Relaxed structures: Fm-3m Co2FeSi(111) on P63/mmc Ru(0001)

3 cells of Co2FeSi(111) on 7 of Ru(0001), with [11-2] along [5-4-10]; the film is strained by +4.4% and +4.4% in the plane and −4.8% along its normal. The learned potential PET-MAD placed the film on the substrate, for up to three pairs of terminations. DFT then relaxed up to 6 Å on each side of the interface, with the rest of the substrate held and the rest of the film rigid, and the same atoms of each slab alone.

The interface (24 Co, 12 Fe, 42 Ru and 12 Si atoms), relaxed in r2SCAN+rVV10:
90
Lattice="-1.3496 7.0126 0 -5.3983 -4.6751 0 0 0 38.4" pbc="T T F"
Ru -5.397 -3.118 7.25
Ru -4.048 -0.78 7.25
Ru -1.349 -0.78 7.25
Ru -5.397 1.557 7.25
Ru -2.698 1.557 7.25
Ru -4.048 3.895 7.25
Ru -1.349 3.895 7.25
Ru -5.398 -1.558 9.302
Ru -2.699 -1.558 9.302
Ru -4.049 0.779 9.302
Ru -1.349 0.78 9.302
Ru -5.398 3.117 9.302
Ru -2.699 3.117 9.302
Ru -1.349 5.455 9.302
Ru -5.399 -3.118 11.454
Ru -4.049 -0.78 11.454
Ru -1.35 -0.78 11.454
Ru -5.399 1.557 11.454
Ru -2.7 1.557 11.454
Ru -4.049 3.895 11.454
Ru -1.35 3.895 11.454
Ru -5.393 -1.573 13.585
Ru -2.696 -1.556 13.595
Ru -4.051 0.77 13.597
Ru -1.359 0.784 13.596
Ru -5.4 3.116 13.597
Ru -2.719 3.116 13.584
Ru -1.345 5.467 13.586
Ru -1.352 3.894 15.635
Ru -5.393 -3.163 15.723
Ru -4.046 -0.795 15.719
Ru -1.343 -0.768 15.717
Ru -5.364 1.587 15.723
Ru -2.715 1.56 15.718
Ru -4.093 3.911 15.722
Ru -5.486 -1.608 17.727
Ru -2.705 3.214 17.726
Ru -1.269 5.405 17.724
Ru -2.664 -1.555 17.822
Ru -4.065 0.749 17.823
Ru -1.371 0.81 17.822
Ru -5.401 3.116 18.554
Fe -4.299 -1.378 19.711
Fe -3.093 2.072 19.712
Fe -2.058 6.319 19.71
Co -5.091 0.803 20.293
Co -0.809 1.67 20.295
Co -3.548 4.54 20.292
Si -5.398 3.118 21.043
Si -1.35 3.896 21.104
Si -2.7 0 21.172
Co -4.498 -1.56 22.005
Co -3.15 2.338 22.005
Co -1.799 6.235 22.004
Fe -4.958 0.788 22.719
Fe -0.887 1.562 22.719
Fe -3.602 4.663 22.719
Co -2.699 0 23.522
Co -5.399 3.117 23.495
Co -1.349 3.896 23.511
Si -4.498 -1.557 24.324
Si -3.148 2.337 24.323
Si -1.799 6.233 24.323
Co -4.949 0.78 25.134
Co -0.9 1.559 25.134
Co -3.599 4.676 25.134
Fe -2.7 0.001 25.902
Fe -5.399 3.117 25.902
Fe -1.35 3.896 25.902
Co -4.499 -1.558 26.669
Co -3.15 2.338 26.669
Co -1.8 6.234 26.669
Si -4.949 0.78 27.437
Si -0.9 1.559 27.437
Si -3.599 4.676 27.437
Co -2.7 0.001 28.205
Co -5.399 3.117 28.205
Co -1.35 3.896 28.205
Fe -4.499 -1.558 28.973
Fe -3.15 2.338 28.973
Fe -1.8 6.234 28.973
Co -4.949 0.78 29.741
Co -0.9 1.559 29.741
Co -3.599 4.676 29.741
Si -2.7 0.001 30.508
Si -5.399 3.117 30.508
Si -1.35 3.896 30.508
Co -4.499 -1.558 31.276
Co -3.15 2.338 31.276
Co -1.8 6.234 31.276

The strained slab of Fm-3m Co2FeSi(111) alone (24 Co, 12 Fe and 12 Si atoms), relaxed in r2SCAN+rVV10:
48
Lattice="-1.3496 7.0126 0 -5.3983 -4.6751 0 0 0 25.6" pbc="T T F"
Fe -4.49 -1.563 7.016
Fe -3.14 2.333 7.016
Fe -1.791 6.229 7.016
Co -4.941 0.775 7.751
Co -0.892 1.554 7.751
Co -3.591 4.671 7.751
Si -2.692 -0.004 8.24
Si -5.392 3.113 8.24
Si -1.343 3.892 8.24
Co -4.491 -1.562 9.266
Co -3.141 2.333 9.266
Co -1.792 6.229 9.266
Fe -4.942 0.775 10.049
Fe -0.893 1.554 10.049
Fe -3.593 4.671 10.049
Co -2.693 -0.004 10.773
Co -5.392 3.112 10.773
Co -1.343 3.892 10.773
Si -4.492 -1.562 11.595
Si -3.142 2.333 11.595
Si -1.793 6.229 11.595
Co -4.94 0.775 12.416
Co -0.892 1.554 12.416
Co -3.591 4.671 12.416
Fe -2.691 -0.004 13.184
Fe -5.39 3.112 13.184
Fe -1.341 3.891 13.184
Co -4.491 -1.563 13.952
Co -3.141 2.333 13.952
Co -1.791 6.229 13.952
Si -4.94 0.775 14.719
Si -0.892 1.554 14.719
Si -3.591 4.671 14.719
Co -2.691 -0.004 15.487
Co -5.39 3.112 15.487
Co -1.341 3.891 15.487
Fe -4.491 -1.563 16.255
Fe -3.141 2.333 16.255
Fe -1.791 6.229 16.255
Co -4.94 0.775 17.023
Co -0.892 1.554 17.023
Co -3.591 4.671 17.023
Si -2.691 -0.004 17.791
Si -5.39 3.112 17.791
Si -1.341 3.891 17.791
Co -4.491 -1.563 18.558
Co -3.141 2.333 18.558
Co -1.791 6.229 18.558

The interface (24 Co, 12 Fe, 42 Ru and 12 Si atoms), relaxed in r2SCAN+rVV10:
90
Lattice="-1.3496 7.0126 0 -5.3983 -4.6751 0 0 0 38.4" pbc="T T F"
Ru -5.397 -3.118 7.263
Ru -4.048 -0.78 7.263
Ru -1.349 -0.78 7.263
Ru -5.397 1.557 7.263
Ru -2.698 1.557 7.263
Ru -4.048 3.895 7.263
Ru -1.349 3.895 7.263
Ru -5.398 -1.558 9.316
Ru -2.699 -1.558 9.316
Ru -4.049 0.779 9.316
Ru -1.349 0.78 9.316
Ru -5.398 3.117 9.316
Ru -2.699 3.117 9.316
Ru -1.349 5.455 9.316
Ru -5.399 -3.118 11.467
Ru -4.049 -0.78 11.467
Ru -1.35 -0.78 11.467
Ru -5.399 1.557 11.467
Ru -2.7 1.557 11.467
Ru -4.049 3.895 11.467
Ru -1.35 3.895 11.467
Ru -5.392 -1.576 13.606
Ru -2.698 -1.564 13.614
Ru -4.057 0.776 13.614
Ru -1.352 0.786 13.614
Ru -5.402 3.116 13.611
Ru -2.721 3.116 13.606
Ru -1.344 5.469 13.606
Ru -1.352 3.895 15.638
Ru -4.048 -0.794 15.722
Ru -1.342 -0.769 15.72
Ru -2.715 1.561 15.721
Ru -5.397 -3.149 15.767
Ru -5.376 1.577 15.767
Ru -4.08 3.908 15.767
Ru -5.476 -1.557 17.738
Ru -2.664 3.181 17.738
Ru -1.317 5.388 17.739
Ru -2.637 -1.543 17.838
Ru -4.071 0.715 17.84
Ru -1.398 0.829 17.838
Ru -5.402 3.119 18.152
Co -4.282 -1.474 19.733
Co -3.19 2.102 19.732
Co -1.987 6.388 19.731
Fe -5.139 0.794 20.152
Fe -0.801 1.712 20.155
Fe -3.525 4.511 20.153
Co -2.705 0.003 20.946
Co -5.403 3.119 20.989
Co -1.355 3.898 21.027
Si -4.529 -1.561 21.916
Si -3.147 2.363 21.916
Si -1.788 6.215 21.915
Co -4.95 0.79 22.634
Co -0.901 1.551 22.634
Co -3.615 4.676 22.634
Fe -2.706 0.002 23.354
Fe -5.404 3.118 23.375
Fe -1.356 3.897 23.38
Co -4.502 -1.554 24.199
Co -3.153 2.335 24.199
Co -1.81 6.235 24.198
Si -4.955 0.781 25.018
Si -0.906 1.56 25.018
Si -3.605 4.676 25.018
Co -2.706 0.001 25.786
Co -5.405 3.118 25.786
Co -1.356 3.897 25.786
Fe -4.505 -1.557 26.554
Fe -3.155 2.339 26.554
Fe -1.806 6.235 26.554
Co -4.955 0.781 27.321
Co -0.906 1.56 27.321
Co -3.605 4.676 27.321
Si -2.706 0.001 28.089
Si -5.405 3.118 28.089
Si -1.356 3.897 28.089
Co -4.505 -1.557 28.857
Co -3.155 2.339 28.857
Co -1.806 6.235 28.857
Fe -4.955 0.781 29.625
Fe -0.906 1.56 29.625
Fe -3.605 4.676 29.625
Co -2.706 0.001 30.392
Co -5.405 3.118 30.392
Co -1.356 3.897 30.392
Si -4.505 -1.557 31.16
Si -3.155 2.339 31.16
Si -1.806 6.235 31.16

The strained slab of Fm-3m Co2FeSi(111) alone (24 Co, 12 Fe and 12 Si atoms), relaxed in r2SCAN+rVV10:
48
Lattice="-1.3496 7.0126 0 -5.3983 -4.6751 0 0 0 25.6" pbc="T T F"
Co -4.507 -1.56 6.994
Co -3.157 2.335 6.994
Co -1.808 6.231 6.994
Fe -4.958 0.777 7.723
Fe -0.909 1.557 7.723
Fe -3.608 4.673 7.723
Co -2.708 -0.002 8.399
Co -5.407 3.115 8.399
Co -1.358 3.894 8.399
Si -4.506 -1.56 9.241
Si -3.157 2.336 9.241
Si -1.807 6.232 9.241
Co -4.958 0.778 10.063
Co -0.909 1.557 10.063
Co -3.608 4.674 10.063
Fe -2.708 -0.001 10.785
Fe -5.408 3.116 10.785
Fe -1.359 3.895 10.785
Co -4.508 -1.559 11.582
Co -3.159 2.337 11.582
Co -1.809 6.233 11.582
Si -4.958 0.778 12.416
Si -0.909 1.557 12.416
Si -3.608 4.674 12.416
Co -2.709 -0.001 13.184
Co -5.408 3.115 13.184
Co -1.359 3.895 13.184
Fe -4.508 -1.56 13.952
Fe -3.159 2.336 13.952
Fe -1.809 6.232 13.952
Co -4.958 0.778 14.719
Co -0.909 1.557 14.719
Co -3.608 4.674 14.719
Si -2.709 -0.001 15.487
Si -5.408 3.115 15.487
Si -1.359 3.895 15.487
Co -4.508 -1.56 16.255
Co -3.159 2.336 16.255
Co -1.809 6.232 16.255
Fe -4.958 0.778 17.023
Fe -0.909 1.557 17.023
Fe -3.608 4.674 17.023
Co -2.709 -0.001 17.791
Co -5.408 3.115 17.791
Co -1.359 3.895 17.791
Si -4.508 -1.56 18.558
Si -3.159 2.336 18.558
Si -1.809 6.232 18.558

The interface (24 Co, 12 Fe, 42 Ru and 12 Si atoms), relaxed in r2SCAN+rVV10:
90
Lattice="-1.3496 7.0126 0 -5.3983 -4.6751 0 0 0 38.4" pbc="T T F"
Ru -5.397 -3.118 7.255
Ru -4.048 -0.78 7.255
Ru -1.349 -0.78 7.255
Ru -5.397 1.557 7.255
Ru -2.698 1.557 7.255
Ru -4.048 3.895 7.255
Ru -1.349 3.895 7.255
Ru -5.398 -1.558 9.307
Ru -2.699 -1.558 9.307
Ru -4.049 0.779 9.307
Ru -1.349 0.78 9.307
Ru -5.398 3.117 9.307
Ru -2.699 3.117 9.307
Ru -1.349 5.455 9.307
Ru -5.399 -3.118 11.459
Ru -4.049 -0.78 11.459
Ru -1.35 -0.78 11.459
Ru -5.399 1.557 11.459
Ru -2.7 1.557 11.459
Ru -4.049 3.895 11.459
Ru -1.35 3.895 11.459
Ru -5.379 -1.567 13.602
Ru -2.709 -1.537 13.603
Ru -4.071 0.762 13.603
Ru -1.343 0.774 13.602
Ru -5.41 3.108 13.603
Ru -2.703 3.115 13.611
Ru -1.354 5.463 13.603
Ru -2.716 1.505 15.665
Ru -4.086 3.933 15.664
Ru -1.297 3.906 15.666
Ru -5.395 -3.114 15.751
Ru -4.05 -0.782 15.823
Ru -1.357 -0.781 15.75
Ru -5.398 1.552 15.751
Ru -2.701 3.115 17.556
Ru -1.364 0.788 17.804
Ru -5.384 3.122 17.805
Ru -1.355 5.436 17.808
Ru -5.481 -1.558 17.915
Ru -2.661 -1.63 17.913
Ru -4.01 0.849 17.913
Si -4.049 -0.778 19.678
Si 0 0.004 19.655
Si -2.703 3.124 19.763
Co -3.605 -3.091 20.333
Co -6.277 -0.004 20.33
Co -2.268 0.769 20.331
Fe -1.796 -1.554 20.94
Fe -4.501 1.565 20.939
Fe -0.453 2.337 20.941
Co -4.05 -0.776 21.903
Co -0.001 0.003 21.89
Co -2.699 3.119 21.937
Si -3.608 -3.114 22.671
Si -6.297 0.01 22.671
Si -2.248 0.776 22.671
Co -1.8 -1.556 23.44
Co -4.501 1.563 23.44
Co -0.453 2.339 23.44
Fe -4.051 -0.776 24.235
Fe -0.002 0.003 24.229
Fe -2.702 3.12 24.247
Co -3.602 -3.114 25.048
Co -2.252 0.782 25.048
Co -0.903 4.678 25.048
Si -1.802 -1.556 25.816
Si -4.502 1.561 25.816
Si -0.453 2.34 25.816
Co -4.052 -0.776 26.584
Co -0.003 0.003 26.584
Co -2.702 3.12 26.584
Fe -3.602 -3.114 27.352
Fe -2.252 0.782 27.352
Fe -0.903 4.678 27.352
Co -1.802 -1.556 28.119
Co -4.502 1.561 28.119
Co -0.453 2.34 28.119
Si -4.052 -0.776 28.887
Si -0.003 0.003 28.887
Si -2.702 3.12 28.887
Co -3.602 -3.114 29.655
Co -2.252 0.782 29.655
Co -0.903 4.678 29.655
Fe -1.802 -1.556 30.423
Fe -4.502 1.561 30.423
Fe -0.453 2.34 30.423
Co -4.052 -0.776 31.191
Co -0.003 0.003 31.191
Co -2.702 3.12 31.191

The strained slab of Fm-3m Co2FeSi(111) alone (24 Co, 12 Fe and 12 Si atoms), relaxed in r2SCAN+rVV10:
48
Lattice="-1.3496 7.0126 0 -5.3983 -4.6751 0 0 0 25.6" pbc="T T F"
Si -4.046 -0.78 7.069
Si -6.745 2.337 7.07
Si -2.696 3.116 7.069
Co -6.291 -0.002 7.746
Co -2.242 0.777 7.746
Co -4.941 3.894 7.746
Fe -5.843 -2.339 8.27
Fe -4.493 1.557 8.27
Fe -3.144 5.452 8.27
Co -4.036 -0.783 9.315
Co -6.735 2.334 9.316
Co -2.686 3.113 9.315
Si -6.291 -0.002 10.027
Si -2.242 0.777 10.027
Si -4.941 3.894 10.027
Co -5.845 -2.339 10.818
Co -4.495 1.557 10.818
Co -3.146 5.453 10.818
Fe -4.048 -0.78 11.616
Fe -6.747 2.337 11.616
Fe -2.698 3.116 11.616
Co -6.295 -0.001 12.416
Co -2.247 0.778 12.416
Co -4.946 3.895 12.416
Si -5.846 -2.338 13.184
Si -4.496 1.558 13.184
Si -3.146 5.453 13.184
Co -4.046 -0.78 13.952
Co -6.745 2.337 13.952
Co -2.697 3.116 13.952
Fe -6.295 -0.001 14.719
Fe -2.247 0.778 14.719
Fe -4.946 3.895 14.719
Co -5.846 -2.338 15.487
Co -4.496 1.558 15.487
Co -3.146 5.453 15.487
Si -4.046 -0.78 16.255
Si -6.745 2.337 16.255
Si -2.697 3.116 16.255
Co -6.295 -0.001 17.023
Co -2.247 0.778 17.023
Co -4.946 3.895 17.023
Fe -5.846 -2.338 17.791
Fe -4.496 1.558 17.791
Fe -3.146 5.453 17.791
Co -4.046 -0.78 18.558
Co -6.745 2.337 18.558
Co -2.697 3.116 18.558
